Relaxed structures from a DFT study of an O vacancy holding one H in amorphous In-Ga-Zn oxide (In:Ga:Zn = 4:2:3)

They can include metastable forms and reference structures, such as a clean host or a free molecule. Learned potentials proposed many of the starting structures, and made any amorphous part.

A periodic cell (Ga16HIn32O95Zn24, charge +1), relaxed in r2SCAN:
168
Lattice="12.9333 0 0 0 12.9333 0 0 0 12.9333" pbc="T T T"
In 5.142 7.722 0.023
O 10.552 9.785 0.016
Zn 3.573 1.942 0.16
Zn 2.89 4.756 0.257
O 2.018 0.722 0.538
Zn 9.898 1.211 0.541
Ga 11.372 8.199 0.496
O 5.213 0.922 0.617
Zn 8.806 10.604 0.637
O 0.227 8.675 0.666
Ga 6.927 1.546 0.812
O 1.355 5.769 0.758
In 11.648 11.501 0.975
O 7.001 3.321 1.1
O 9.673 12.312 1.241
O 8.848 5.677 1.324
Zn 5.447 4.415 1.435
Zn 1.813 7.547 1.392
O 6.53 8.277 1.436
In 3.433 10.254 1.42
O 0.187 2.571 1.55
O 3.712 3.455 1.535
O 3.65 8.148 1.63
O 11.72 4.933 1.793
O 9.809 2.552 2.016
Zn 1.089 0.888 2.243
Ga 11.553 3.112 2.228
O 10.696 7.728 2.156
Zn 7.502 6.875 2.288
O 5.21 10.924 2.31
Zn 5.26 12.869 2.275
Ga 10.352 5.974 2.401
O 12.539 12.687 2.406
O 7.214 0.671 2.465
Zn 0.57 5.34 2.506
O 8.201 10.473 2.454
In 8.184 3.923 2.699
Ga 6.561 9.568 2.72
Zn 0.19 9.101 2.825
O 11.336 10.276 2.752
O 6.538 5.324 2.873
O 1.93 10.179 2.87
Ga 8.436 12.302 2.926
O 0.887 7.207 3.163
In 3.168 3.379 3.544
In 9.806 9.081 3.567
Zn 4.049 7.961 3.672
O 7.983 8.136 3.717
O 1.962 1.655 3.777
O 3.769 5.984 3.945
O 11.65 2.746 4.022
O 1.351 4.379 3.986
O 9.63 5.289 3.951
O 9.847 12.794 4.03
O 4.819 0.277 4.157
O 5.116 3.248 4.153
In 12.023 11.794 4.204
O 5.581 9.201 4.312
Zn 6.258 1.666 4.421
In 9.902 1.868 4.523
O 8.018 2.795 4.498
Zn 0.474 2.693 4.685
In 5.508 5.155 4.728
O 12.795 9.727 4.747
O 7.458 11.878 4.657
In 1.893 6.335 4.92
In 1.896 10.181 5.011
In 5.504 11.309 5.014
In 2.873 0.419 5.247
O 10.581 7.76 5.194
O 0.992 12.243 5.181
O 2.903 8.282 5.267
Zn 6.93 8.086 5.371
H 9.567 10.058 5.358
Ga 10.225 5.935 5.602
O 3.519 11.336 5.639
Ga 12.146 8.505 5.908
In 9.189 11.794 5.916
O 6.53 6.33 5.963
O 3.317 2.258 6.123
O 11.271 12.252 6.122
O 0.447 7.227 6.188
O 6.36 1.787 6.446
O 11.516 4.887 6.373
O 0.132 1.971 6.521
O 9.769 2.08 6.628
Zn 7.978 2.915 6.634
O 2.023 4.927 6.672
O 7.398 9.063 6.998
Zn 1.703 2.988 7.11
In 0.124 12.774 7.088
Ga 4.8 2.549 7.187
O 9.241 6.454 7.161
Zn 2.824 8.312 7.238
O 4.823 4.42 7.313
O 1.594 9.945 7.285
O 5.602 11.456 7.263
In 9.466 8.566 7.424
O 11.451 9.251 7.435
In 11.484 3.052 7.511
O 2.231 0.123 7.584
Zn 6.549 0.194 7.65
In 0.181 5.803 7.633
Zn 6.534 5.536 7.703
O 8.389 12.489 7.653
In 3.295 11.231 7.814
Ga 6.029 9.8 8.018
Ga 3.277 5.075 8.126
O 7.63 4.013 8.154
O 4.206 9.336 8.23
Zn 9.567 0.873 8.313
O 2.344 6.834 8.363
O 4.958 1.25 8.595
O 0.173 3.966 8.617
Ga 9.974 5.74 8.739
O 2.703 3.103 8.796
O 11.584 6.652 8.807
In 0.12 9.744 8.8
O 12.674 11.779 8.887
O 10.189 3.946 8.956
O 11.211 1.466 9.152
O 6.019 6.496 9.253
In 2.8 1.083 9.361
O 9.017 8.981 9.381
O 8.158 1.547 9.682
O 6.269 9.598 9.836
Ga 7.948 3.424 9.875
O 3.129 11.615 9.93
O 3.35 5.281 10.044
In 7.421 7.782 10.089
O 8.981 6.326 10.164
Ga 2.375 7.088 10.247
O 1.64 8.948 10.219
In 1.436 4.118 10.305
Zn 12.03 7.231 10.547
In 11.979 12.873 10.521
In 5.669 1.398 10.592
O 11.943 9.206 10.569
O 9.926 12.123 10.634
O 0.999 0.938 10.686
In 10.852 2.984 10.71
O 6.214 3.431 10.683
In 3.666 9.716 10.676
O 0.831 6.215 10.832
In 10.005 10.03 10.836
O 6.656 12.435 10.756
Ga 8.4 0.159 10.938
In 5.315 5.377 10.88
O 3.757 1.032 11.242
O 3.843 7.7 11.241
Ga 6.471 10.681 11.34
O 9.024 3.782 11.401
O 12.528 3.849 11.566
In 2.133 12.391 11.803
O 6.927 6.768 11.909
Zn 0.618 9.693 11.893
O 8.116 10.167 11.897
O 11.35 1.39 12.121
O 2.262 3.31 12.053
O 12.822 11.618 12.128
In 8.871 5.73 12.157
O 11.104 6.723 12.31
O 5.1 9.948 12.306
O 8.195 1.074 12.512
In 0.525 2.12 12.508
O 2.455 10.47 12.528
Zn 12.722 5.5 12.583
O 4.676 5.561 12.916

A periodic cell (Ga16HIn32O95Zn24, charge +1), relaxed in HSE06:
168
Lattice="12.9333 0 0 0 12.9333 0 0 0 12.9333" pbc="T T T"
In 5.142 7.731 0.002
O 10.555 9.786 0.017
Zn 3.561 1.934 0.164
Zn 2.894 4.756 0.239
O 2.003 0.73 0.531
Zn 9.899 1.208 0.532
Ga 11.372 8.201 0.495
O 5.211 0.931 0.619
Zn 8.817 10.628 0.641
O 0.221 8.689 0.679
Ga 6.929 1.528 0.81
O 1.356 5.761 0.76
In 11.648 11.48 0.997
O 7.005 3.297 1.11
O 8.85 5.671 1.303
O 9.702 12.315 1.257
Zn 5.461 4.411 1.4
Zn 1.809 7.54 1.384
O 6.5 8.264 1.446
In 3.403 10.249 1.435
O 0.143 2.527 1.532
O 3.717 3.466 1.527
O 3.642 8.16 1.606
O 11.723 4.927 1.822
O 9.804 2.564 2.002
O 10.676 7.717 2.134
Zn 1.075 0.881 2.239
Ga 11.541 3.113 2.234
Zn 7.505 6.876 2.281
O 5.189 10.918 2.253
Zn 5.277 12.854 2.277
O 7.216 0.639 2.446
Ga 10.344 5.966 2.389
O 8.185 10.471 2.447
O 12.584 12.608 2.426
Zn 0.569 5.356 2.515
In 8.189 3.913 2.689
Ga 6.537 9.588 2.693
Zn 0.208 9.099 2.847
O 11.319 10.258 2.786
O 6.549 5.309 2.854
O 1.95 10.168 2.906
Ga 8.433 12.29 2.942
O 0.908 7.208 3.168
In 3.155 3.367 3.513
In 9.803 9.051 3.56
Zn 4.036 7.997 3.671
O 7.993 8.123 3.719
O 1.968 1.65 3.775
O 9.626 5.289 3.942
O 3.772 6.027 3.942
O 11.643 2.711 4.016
O 1.371 4.378 3.981
O 9.835 12.8 4.044
O 4.828 0.265 4.166
O 5.072 3.268 4.183
In 12.041 11.77 4.222
O 5.588 9.233 4.299
Zn 6.228 1.69 4.449
In 9.893 1.865 4.533
O 8.016 2.784 4.482
Zn 0.47 2.692 4.681
In 5.501 5.179 4.678
O 7.463 11.853 4.661
O 12.822 9.732 4.763
In 1.911 6.342 4.923
In 1.91 10.19 5.04
In 5.515 11.316 5.046
O 10.629 7.747 5.137
In 2.877 0.416 5.249
O 1.007 12.246 5.202
O 2.904 8.296 5.284
Zn 6.93 8.083 5.366
H 9.555 10.024 5.437
Ga 10.241 5.947 5.585
O 3.527 11.35 5.665
Ga 12.156 8.497 5.9
In 9.2 11.783 5.908
O 6.49 6.324 5.952
O 11.283 12.243 6.112
O 3.311 2.218 6.162
O 0.455 7.216 6.177
O 11.517 4.889 6.36
O 6.357 1.799 6.466
O 0.134 1.978 6.525
O 9.781 2.101 6.623
Zn 7.981 2.912 6.645
O 2.035 4.937 6.673
O 7.394 9.044 7.005
Zn 1.707 2.995 7.127
O 9.279 6.492 7.149
In 0.123 12.785 7.089
Ga 4.789 2.539 7.212
Zn 2.833 8.324 7.257
O 1.595 9.95 7.309
O 5.619 11.455 7.264
O 4.811 4.397 7.365
In 9.463 8.595 7.44
O 11.455 9.23 7.427
In 11.494 3.065 7.508
O 2.214 0.108 7.624
In 0.177 5.801 7.613
O 8.41 12.504 7.625
Zn 6.562 0.192 7.655
Zn 6.507 5.517 7.693
In 3.285 11.233 7.838
Ga 6.033 9.799 8.017
Ga 3.269 5.079 8.137
O 7.652 4.026 8.163
O 4.213 9.36 8.244
Zn 9.583 0.884 8.306
O 2.358 6.835 8.369
O 4.952 1.241 8.61
O 0.194 3.98 8.598
Ga 9.989 5.754 8.729
O 2.688 3.094 8.823
O 11.607 6.644 8.802
In 0.104 9.764 8.8
O 10.228 3.967 8.945
O 12.649 11.79 8.878
O 11.224 1.48 9.149
O 6.042 6.473 9.266
In 2.78 1.085 9.372
O 9.038 8.973 9.397
O 8.177 1.547 9.677
O 6.335 9.588 9.811
Ga 7.926 3.409 9.876
O 3.113 11.605 9.949
O 3.349 5.282 10.049
In 7.436 7.766 10.077
O 9.013 6.342 10.167
Ga 2.368 7.092 10.245
O 1.616 8.953 10.228
In 1.427 4.128 10.302
Zn 12.027 7.244 10.539
In 11.97 12.88 10.52
In 5.64 1.383 10.596
O 11.928 9.224 10.559
O 9.924 12.13 10.616
O 0.988 0.925 10.698
In 10.846 2.989 10.694
O 6.199 3.407 10.685
In 3.62 9.725 10.713
O 6.648 12.446 10.743
O 0.835 6.214 10.831
In 10 10.047 10.841
Ga 8.395 0.159 10.93
In 5.313 5.363 10.867
O 3.74 1.026 11.239
O 3.816 7.714 11.248
Ga 6.477 10.678 11.305
O 9.019 3.795 11.372
O 12.521 3.845 11.548
In 2.118 12.401 11.81
O 6.94 6.775 11.898
Zn 0.594 9.709 11.897
O 8.126 10.233 11.895
O 2.239 3.313 12.046
O 11.34 1.403 12.097
In 8.865 5.729 12.143
O 12.802 11.626 12.141
O 11.125 6.73 12.31
O 5.112 9.931 12.256
O 8.194 1.055 12.511
In 0.512 2.126 12.496
O 2.453 10.496 12.547
Zn 12.735 5.502 12.563
O 4.687 5.565 12.889

A periodic cell (Ga16HIn32O95Zn24, net moment 1 μB), relaxed in r2SCAN:
168
Lattice="12.9333 0 0 0 12.9333 0 0 0 12.9333" pbc="T T T"
O 10.423 9.752 0.015
Zn 3.59 1.874 0.213
Zn 2.894 4.726 0.244
Ga 11.34 8.196 0.416
O 1.997 0.712 0.525
Zn 9.873 1.145 0.501
O 0.2 8.636 0.583
O 5.148 0.718 0.704
O 1.328 5.719 0.728
Ga 6.875 1.346 0.798
Zn 8.694 10.536 0.756
O 6.963 3.128 1.029
In 11.644 11.499 0.984
O 8.779 5.657 1.23
Zn 5.445 4.261 1.288
Zn 1.78 7.521 1.258
O 6.833 8.512 1.27
O 9.685 12.269 1.293
In 3.451 10.208 1.363
O 0.189 2.573 1.549
O 3.695 3.399 1.53
O 3.64 8.083 1.491
O 11.677 4.929 1.768
O 9.82 2.509 1.96
Zn 7.191 6.842 2.093
O 10.672 7.688 2.055
Ga 11.547 3.106 2.206
Zn 1.12 0.912 2.252
Ga 10.264 5.953 2.321
O 7.23 0.519 2.429
Zn 5.289 12.701 2.377
O 12.612 12.658 2.397
Zn 0.542 5.33 2.485
O 5.116 10.755 2.507
In 8.193 3.831 2.562
O 8.209 10.413 2.633
O 6.554 5.169 2.681
O 11.457 10.214 2.708
Zn 0.254 9.068 2.82
O 1.974 10.142 2.839
Ga 6.442 9.46 2.927
Ga 8.522 12.282 3.023
O 0.959 7.198 3.108
In 9.857 9.052 3.443
Zn 3.975 7.662 3.454
In 3.214 3.454 3.596
O 5.912 7.682 3.591
O 2.009 1.685 3.767
O 9.536 5.384 3.908
O 3.665 5.705 3.904
O 11.63 2.757 4.005
O 1.276 4.363 3.978
O 10.04 12.731 4.019
O 4.874 0.316 4.207
O 5.174 3.27 4.239
In 12.121 11.752 4.192
Zn 6.342 1.679 4.444
O 8.07 2.791 4.436
In 9.91 1.818 4.497
In 5.612 5.26 4.545
Zn 0.47 2.672 4.65
O 12.909 9.726 4.75
O 6.574 9.795 4.804
O 7.627 12.429 4.834
In 1.866 6.285 4.919
O 10.658 7.796 5.045
In 2.039 10.161 4.969
In 2.918 0.428 5.228
O 3.034 8.205 5.195
O 1.077 12.236 5.176
In 5.724 11.58 5.27
Ga 10.205 6.008 5.542
Zn 6.573 8.08 5.617
O 3.628 11.352 5.683
O 6.647 6.228 5.949
Ga 12.166 8.532 5.888
O 3.301 2.271 6.119
H 9.242 10.037 6.102
In 9.279 11.93 6.05
O 11.367 12.109 6.147
O 0.452 7.224 6.163
O 11.434 4.9 6.357
O 6.384 1.779 6.487
O 0.11 1.959 6.493
O 9.771 1.974 6.617
Zn 8.014 2.881 6.62
O 1.978 4.918 6.679
Ga 4.813 2.578 7.134
Zn 1.679 2.975 7.104
O 9.3 6.6 7.107
In 0.176 12.774 7.082
Zn 2.843 8.307 7.204
O 1.627 9.94 7.239
O 4.776 4.418 7.363
In 11.447 3.036 7.484
O 7.158 8.678 7.488
In 9.406 8.72 7.472
O 11.502 9.172 7.465
O 5.629 11.539 7.463
O 2.244 0.168 7.615
In 0.132 5.79 7.597
Zn 6.467 5.473 7.693
In 3.263 11.268 7.833
O 8.399 12.47 7.819
Zn 6.607 0.288 7.854
O 7.641 4.006 8.113
Ga 3.238 5.073 8.145
Ga 5.947 9.858 8.181
O 2.362 6.845 8.346
O 4.139 9.377 8.302
Zn 9.563 0.854 8.482
O 4.93 1.343 8.605
O 0.115 3.965 8.601
Ga 9.949 5.748 8.649
O 2.633 3.137 8.806
O 11.574 6.604 8.819
In 0.137 9.743 8.777
O 10.146 3.942 8.925
O 12.73 11.784 8.888
O 11.239 1.502 9.158
O 5.873 6.473 9.193
In 2.828 1.139 9.393
O 9.011 9.029 9.482
O 8.081 1.545 9.743
Ga 7.975 3.456 9.849
In 7.336 7.772 9.851
O 8.853 6.281 10.021
O 6.151 9.616 10.015
O 3.135 11.644 9.962
O 3.291 5.296 10.073
Ga 2.373 7.097 10.237
O 1.635 8.953 10.19
In 1.381 4.143 10.301
Zn 12.028 7.267 10.511
O 9.954 12.187 10.478
In 12.004 12.892 10.508
In 5.702 1.512 10.571
O 11.93 9.236 10.57
O 6.509 12.484 10.644
O 1.016 0.94 10.692
In 10.838 2.999 10.704
O 6.237 3.527 10.665
In 3.658 9.721 10.666
O 0.809 6.25 10.829
In 5.271 5.418 10.871
In 10.006 10.124 10.869
Ga 8.318 12.911 10.968
O 3.843 7.721 11.25
O 3.804 1.094 11.271
O 9.03 3.818 11.391
Ga 6.369 10.794 11.432
O 12.505 3.856 11.562
O 6.91 6.852 11.81
In 2.145 12.396 11.797
Zn 0.598 9.706 11.857
O 8.123 10.805 11.913
O 2.234 3.314 12.03
O 11.348 1.391 12.115
In 8.86 5.805 12.057
O 12.77 11.612 12.123
O 11.048 6.717 12.234
O 5.038 10.021 12.428
O 8.166 0.972 12.493
In 0.524 2.127 12.507
O 2.409 10.462 12.506
Zn 12.681 5.51 12.561
O 4.692 5.565 12.915
In 5.239 7.788 12.92

A periodic cell (Ga16HIn32O95Zn24, net moment 1 μB), relaxed in HSE06:
168
Lattice="12.9333 0 0 0 12.9333 0 0 0 12.9333" pbc="T T T"
Zn 3.579 1.865 0.231
Zn 2.892 4.727 0.229
Ga 11.339 8.197 0.417
O 1.982 0.721 0.522
Zn 9.877 1.149 0.494
O 0.195 8.643 0.582
O 5.155 0.739 0.707
O 1.324 5.714 0.734
Zn 8.722 10.585 0.742
Ga 6.885 1.34 0.805
O 6.968 3.117 1.046
In 11.657 11.483 1.002
O 8.785 5.658 1.22
Zn 5.455 4.263 1.267
Zn 1.763 7.518 1.257
O 6.784 8.495 1.251
O 9.726 12.275 1.291
In 3.42 10.194 1.366
O 0.146 2.539 1.531
O 3.697 3.416 1.523
O 3.629 8.084 1.47
O 11.672 4.924 1.807
O 9.811 2.532 1.938
O 10.669 7.681 2.047
Zn 7.194 6.842 2.086
Ga 11.532 3.106 2.216
Zn 1.106 0.917 2.253
Ga 10.258 5.953 2.324
O 7.238 0.484 2.413
O 5.097 10.755 2.437
O 12.656 12.596 2.414
Zn 5.309 12.693 2.376
Zn 0.53 5.351 2.496
In 8.194 3.822 2.565
O 8.181 10.424 2.599
O 6.565 5.16 2.672
O 11.449 10.2 2.725
Zn 0.256 9.072 2.846
Ga 6.422 9.467 2.89
O 1.988 10.126 2.865
Ga 8.512 12.263 3.048
O 0.965 7.203 3.117
Zn 3.969 7.678 3.446
In 9.846 9.032 3.44
In 3.197 3.477 3.569
O 5.911 7.671 3.576
O 2.018 1.699 3.766
O 9.535 5.385 3.911
O 3.651 5.725 3.894
O 11.619 2.708 3.999
O 1.279 4.371 3.98
O 10.035 12.733 4.02
O 4.888 0.314 4.214
In 12.125 11.741 4.204
O 5.13 3.307 4.254
O 8.065 2.771 4.421
Zn 6.296 1.729 4.479
In 9.898 1.804 4.52
In 5.6 5.293 4.506
Zn 0.462 2.679 4.652
O 12.923 9.737 4.772
O 6.487 9.802 4.757
O 7.644 12.385 4.848
In 1.875 6.296 4.924
O 10.696 7.776 5.032
In 2.047 10.173 4.987
In 2.92 0.435 5.218
O 3.031 8.218 5.202
O 1.084 12.248 5.187
In 5.728 11.592 5.287
Ga 10.222 6.009 5.539
Zn 6.568 8.092 5.596
O 3.625 11.377 5.698
O 6.592 6.23 5.946
Ga 12.176 8.526 5.89
H 9.267 10.013 6.086
In 9.292 11.898 6.053
O 11.37 12.125 6.136
O 3.304 2.229 6.164
O 0.468 7.222 6.167
O 11.449 4.894 6.34
O 6.381 1.793 6.516
O 0.116 1.967 6.501
O 9.781 2.003 6.622
Zn 8.017 2.875 6.657
O 1.992 4.927 6.683
Zn 1.689 2.979 7.121
O 9.322 6.603 7.109
In 0.177 12.782 7.079
Ga 4.8 2.562 7.178
Zn 2.854 8.327 7.215
O 1.635 9.951 7.255
O 4.775 4.391 7.422
O 7.174 8.703 7.441
In 11.462 3.044 7.488
In 9.413 8.714 7.482
O 11.507 9.168 7.461
O 5.646 11.534 7.459
In 0.126 5.781 7.574
O 2.223 0.154 7.655
Zn 6.463 5.46 7.685
In 3.265 11.278 7.845
O 8.424 12.48 7.799
Zn 6.621 0.277 7.867
O 7.661 4.013 8.151
Ga 3.238 5.079 8.151
Ga 5.963 9.852 8.175
O 2.399 6.851 8.347
O 4.15 9.403 8.317
Zn 9.574 0.859 8.485
O 4.921 1.32 8.629
O 0.141 3.975 8.584
Ga 9.966 5.755 8.658
O 2.627 3.124 8.833
O 11.598 6.604 8.804
In 0.129 9.765 8.772
O 10.194 3.962 8.918
O 12.703 11.796 8.878
O 11.247 1.512 9.162
O 5.927 6.454 9.216
In 2.803 1.136 9.405
O 9.015 9.041 9.475
O 8.082 1.527 9.743
Ga 7.933 3.419 9.875
In 7.363 7.764 9.877
O 8.92 6.332 10.05
O 6.216 9.601 9.99
O 3.12 11.636 9.974
O 3.296 5.295 10.074
Ga 2.374 7.1 10.226
O 1.619 8.957 10.187
In 1.379 4.151 10.296
Zn 12.027 7.274 10.499
O 9.955 12.185 10.478
In 11.997 12.896 10.511
In 5.665 1.477 10.587
O 11.923 9.246 10.551
O 6.504 12.482 10.647
O 1.004 0.925 10.707
In 10.833 3.005 10.692
O 6.207 3.484 10.689
In 3.624 9.729 10.676
O 0.819 6.249 10.821
In 5.274 5.397 10.858
In 10.009 10.129 10.86
Ga 8.314 12.895 10.978
O 3.829 7.735 11.239
O 3.775 1.081 11.275
O 9.024 3.829 11.362
Ga 6.375 10.777 11.404
O 12.499 3.855 11.543
O 6.922 6.838 11.811
In 2.141 12.406 11.806
Zn 0.582 9.717 11.854
O 8.125 10.832 11.899
O 2.21 3.32 12.023
O 11.342 1.406 12.092
In 8.864 5.799 12.057
O 12.75 11.614 12.132
O 11.069 6.718 12.237
O 5.033 10.006 12.371
O 8.165 0.964 12.494
In 0.513 2.133 12.496
Zn 12.699 5.512 12.538
O 2.405 10.485 12.519
O 4.697 5.564 12.886
In 5.225 7.788 12.892
O 10.424 9.745 12.931

A periodic cell (Ga16HIn32O95Zn24, charge -1), relaxed in r2SCAN:
168
Lattice="12.9333 0 0 0 12.9333 0 0 0 12.9333" pbc="T T T"
O 4.701 5.54 0.016
Zn 3.597 1.932 0.139
In 5.17 7.708 0.054
Zn 2.907 4.743 0.283
Zn 9.87 1.269 0.435
O 2 0.753 0.492
Ga 11.332 8.215 0.46
O 0.227 8.594 0.539
O 5.116 0.803 0.746
Zn 8.89 10.809 0.65
O 1.362 5.749 0.771
O 10.008 12.345 0.755
Ga 6.851 1.399 0.912
In 11.842 11.509 0.853
O 6.94 3.165 1.234
O 8.805 5.67 1.299
Zn 1.823 7.543 1.346
In 3.499 10.239 1.395
Zn 5.466 4.364 1.466
O 6.534 8.232 1.5
O 0.158 2.564 1.565
O 3.701 3.431 1.556
O 3.659 8.129 1.626
O 9.801 2.701 1.735
O 11.72 4.924 1.865
O 10.613 7.694 2.074
Zn 1.108 0.91 2.231
Ga 11.498 3.073 2.241
Ga 10.308 5.944 2.385
Zn 7.533 6.839 2.37
O 8.152 10.563 2.391
O 12.695 12.582 2.39
Zn 5.14 12.809 2.4
Zn 0.557 5.353 2.518
O 11.521 10.168 2.465
O 5.2 10.864 2.465
O 7.107 0.566 2.614
In 8.238 3.809 2.743
Zn 0.249 9.106 2.775
Ga 6.62 9.51 2.802
O 6.581 5.261 2.884
O 1.998 10.138 2.866
O 0.923 7.226 3.139
Ga 8.245 12.21 3.277
In 9.886 9.088 3.484
In 3.161 3.349 3.579
O 9.908 12.821 3.595
Zn 4.031 8.001 3.685
O 1.939 1.65 3.787
O 7.978 8.221 3.753
O 9.559 5.307 3.946
O 11.552 2.625 4.018
O 1.347 4.379 3.988
O 3.789 6.012 3.971
In 11.86 11.733 4.084
O 5.121 3.229 4.152
O 4.799 0.242 4.279
Zn 6.29 1.66 4.397
O 5.591 9.147 4.4
O 8.148 2.619 4.508
Zn 0.403 2.71 4.633
H 10.014 10.469 4.612
In 5.52 5.145 4.714
O 12.734 9.765 4.714
In 10.025 1.503 4.838
In 1.902 6.348 4.915
O 7.495 11.687 4.907
O 10.707 7.701 4.978
In 1.827 10.213 5
In 5.441 11.243 5.074
O 0.887 12.261 5.177
In 2.804 0.426 5.295
O 2.884 8.32 5.28
Zn 6.941 8.041 5.474
Ga 10.188 6.009 5.581
O 3.444 11.341 5.672
O 6.723 6.188 5.897
Ga 12.119 8.495 5.868
O 11.062 12.554 5.951
O 3.257 2.32 6.071
O 0.477 7.262 6.167
O 6.317 1.823 6.402
O 11.472 4.955 6.387
In 9.169 11.337 6.361
O 0.081 2.043 6.498
Zn 7.957 2.937 6.574
O 1.998 4.968 6.667
O 9.746 2.167 6.772
In 0.006 12.857 7.006
Ga 4.769 2.604 7.102
Zn 1.657 3.036 7.099
O 9.303 6.658 7.146
O 4.781 4.474 7.247
Zn 2.733 8.343 7.243
O 7.043 8.703 7.311
O 1.556 9.989 7.262
O 5.516 11.437 7.312
In 11.45 3.141 7.548
In 9.364 8.833 7.472
O 11.546 9.141 7.465
O 2.178 0.196 7.584
Zn 6.46 0.22 7.632
In 0.16 5.863 7.626
Zn 6.51 5.544 7.692
O 8.296 12.675 7.658
In 3.188 11.284 7.845
O 7.591 4.008 8.117
Ga 3.255 5.099 8.128
Ga 5.841 9.783 8.12
O 2.312 6.853 8.375
O 4.035 9.379 8.37
Zn 9.491 0.947 8.454
O 4.913 1.336 8.533
O 0.161 4.022 8.619
Ga 9.947 5.842 8.703
O 2.683 3.178 8.771
In 0.104 9.783 8.78
O 12.597 11.83 8.775
O 11.599 6.616 8.882
O 10.12 4.029 8.986
O 11.22 1.571 9.139
O 5.873 6.499 9.203
In 2.832 1.162 9.37
O 8.989 8.951 9.525
O 8.114 1.594 9.836
Ga 8.028 3.513 9.857
In 7.321 7.769 9.947
O 6.145 9.621 9.954
O 3.113 11.672 9.966
O 3.329 5.32 10.058
O 8.808 6.245 10.083
O 1.656 8.981 10.199
In 1.421 4.175 10.313
Ga 2.38 7.122 10.259
In 11.992 0.022 10.444
O 9.943 12.212 10.387
In 5.779 1.528 10.483
O 11.942 9.26 10.541
O 1.036 0.995 10.646
Zn 12.04 7.294 10.568
O 6.513 12.489 10.592
In 10.861 3.061 10.722
O 6.267 3.557 10.658
In 3.675 9.74 10.695
In 10.007 10.144 10.817
In 5.296 5.41 10.893
O 0.839 6.275 10.869
Ga 8.322 12.9 11.027
O 3.868 1.156 11.217
O 3.825 7.729 11.3
Ga 6.372 10.805 11.376
O 9.045 3.823 11.452
O 12.544 3.912 11.572
Zn 0.651 9.662 11.839
O 8.129 10.872 11.837
In 2.122 12.412 11.776
O 6.892 6.848 11.862
O 11.408 1.445 12.037
O 2.26 3.339 12.046
O 12.909 11.62 11.97
In 8.867 5.796 12.134
O 11.072 6.709 12.278
O 5.095 9.998 12.415
In 0.522 2.165 12.506
O 2.461 10.489 12.541
O 8.064 0.966 12.561
Zn 12.721 5.553 12.594
O 10.411 9.693 12.844
